Relaxed structures from a DFT study of Sn on Si's site in Si2N2O (Cmc21)

They can include metastable forms and reference structures, such as a clean host or a free molecule. Learned potentials proposed many of the starting structures, and made any amorphous part.

A periodic cell (N64O32Si63Sn, charge -2), relaxed in r2SCAN:
160
Lattice="-4.4423 -8.2515 -9.7119 4.4423 8.2515 -9.7119 13.327 2.7505 0" pbc="T T T"
N 1.922 -0.687 -17.79
N 11.385 2.067 -17.757
N 6.375 2.058 -17.741
O 8.88 1.146 -17.292
O 13.354 3.906 -17.197
Si 1.62 0.817 -17.014
Si 7.318 0.818 -16.997
Si 10.452 0.825 -16.998
Si 11.777 3.571 -16.979
N 2.192 0.62 -15.451
N 2.425 -2.028 -15.279
N 6.988 0.69 -15.311
N 10.773 0.68 -15.327
N 2.507 3.426 -15.333
N 6.41 3.444 -15.324
N 11.346 3.413 -15.336
O -0.039 -1.292 -15.046
O 8.881 4.375 -14.873
O 8.884 -1.206 -14.821
O 4.508 1.649 -14.805
Si 7.328 -0.83 -14.556
Si 10.45 -0.829 -14.571
Si 2.917 1.905 -14.593
Si 6.067 1.939 -14.555
Si 11.784 1.901 -14.574
Si 7.327 4.694 -14.581
Si 10.457 4.674 -14.577
Si 1.39 -0.645 -14.488
O 0.483 0.732 -13.735
N 2.546 -3.475 -12.866
N 6.391 -3.436 -12.89
N 2.004 -0.763 -12.853
N 6.982 -0.675 -12.876
N 10.81 -0.705 -12.895
N 11.503 1.994 -12.91
N 2.574 2.06 -12.904
N 6.436 2.083 -12.883
N 6.969 4.83 -12.903
N 10.76 4.892 -12.936
N 15.278 7.55 -12.886
O 0.009 -4.353 -12.389
O 4.487 -1.615 -12.359
O 8.934 1.167 -12.366
O 4.472 3.937 -12.386
Si 1.492 0.808 -12.3
O 8.855 6.746 -12.34
Si -1.568 -4.672 -12.157
Si 1.583 -4.679 -12.133
Si 2.915 -1.956 -12.125
Si 6.05 -1.921 -12.131
Si 7.369 0.841 -12.126
Si 10.529 0.855 -12.146
Si 2.903 3.555 -12.147
Si 6.039 3.591 -12.135
Sn 12.295 3.804 -12.067
Si 7.298 6.344 -12.141
Si 10.42 6.341 -12.137
N -1.933 -4.825 -10.483
N 1.946 -4.833 -10.454
N 6.94 -4.823 -10.473
N 6.409 -2.071 -10.457
N 1.967 0.666 -10.527
N 6.966 0.693 -10.456
N 10.851 0.661 -10.453
N 2.515 3.429 -10.474
N 6.38 3.441 -10.456
N 6.894 6.181 -10.484
N 10.817 6.165 -10.455
N 11.394 8.922 -10.454
N 15.255 8.926 -10.466
N 2.523 -2.088 -10.448
N 11.303 3.393 -10.262
O 0.005 -6.676 -9.978
O 8.894 -1.172 -9.952
O 4.421 7.101 -9.996
O 4.454 -3.922 -9.942
O -0.002 -1.155 -9.946
O 4.453 1.592 -9.945
O 8.838 4.4 -9.932
O 13.322 7.076 -9.944
Si 1.579 -0.814 -9.755
Si -1.568 -6.333 -9.737
Si 1.572 -6.342 -9.707
Si 2.878 -3.589 -9.702
Si 6.026 -3.581 -9.707
Si 7.329 -0.823 -9.707
Si 10.468 -0.834 -9.718
Si 2.859 1.891 -9.749
Si 6.019 1.929 -9.704
Si 11.744 1.908 -9.651
Si 7.275 4.7 -9.686
Si 10.415 4.657 -9.659
Si 5.991 7.426 -9.728
Si 11.745 7.4 -9.7
Si 14.899 7.406 -9.719
Si 16.183 10.17 -9.715
N -1.939 -6.172 -8.08
N 1.934 -0.679 -8.058
N 2.481 2.062 -8.063
N 2.504 -3.441 -8.031
N 6.413 -3.432 -8.044
N 6.941 -0.672 -8.041
N 10.82 -0.697 -8.034
N 11.422 2.018 -7.956
N 6.395 2.079 -8.029
N 6.911 4.845 -8.016
N 10.759 4.824 -7.972
N 11.365 7.558 -8.024
N 15.269 7.565 -8.047
O 4.443 -1.603 -7.554
O 0.004 -4.344 -7.527
O 8.889 1.147 -7.521
O 4.433 3.881 -7.544
O 13.301 3.922 -7.518
O 8.842 6.69 -7.493
Si -1.571 -4.684 -7.293
Si 1.574 -4.677 -7.278
Si 2.865 -1.914 -7.303
Si 6.019 -1.924 -7.296
Si 1.549 0.829 -7.307
Si 7.314 0.834 -7.276
Si 10.455 0.802 -7.256
Si 2.862 3.567 -7.3
Si 6.007 3.591 -7.267
Si 11.727 3.576 -7.272
Si 10.405 6.342 -7.247
Si 7.259 6.362 -7.215
N 2.492 -2.053 -5.625
N 6.387 -2.06 -5.635
N 1.929 0.687 -5.627
N 6.949 0.684 -5.602
N 10.804 0.664 -5.58
N 2.5 3.429 -5.622
N 6.371 3.438 -5.594
N 11.362 3.436 -5.59
N 10.802 6.205 -5.577
O -0.017 -1.155 -5.12
O 8.88 -1.172 -5.081
O 4.443 1.58 -5.111
O 8.857 4.372 -5.106
Si 1.554 -0.822 -4.874
Si 2.871 1.92 -4.873
Si 11.737 1.919 -4.857
Si 7.273 4.733 -4.855
Si 10.456 -0.858 -4.843
Si 7.305 -0.837 -4.848
Si 6.015 1.926 -4.849
Si 10.426 4.682 -4.847
N 1.914 -0.684 -3.199
N 6.933 -0.674 -3.174
N 2.509 2.06 -3.197
N 6.373 2.054 -3.17
N 11.388 2.056 -3.177
O 8.886 1.149 -2.676
O 13.323 3.915 -2.687
Si 1.567 0.831 -2.446
Si 7.312 0.823 -2.421
Si 10.458 0.81 -2.43
Si 11.755 3.572 -2.433
N 1.936 0.682 -0.776
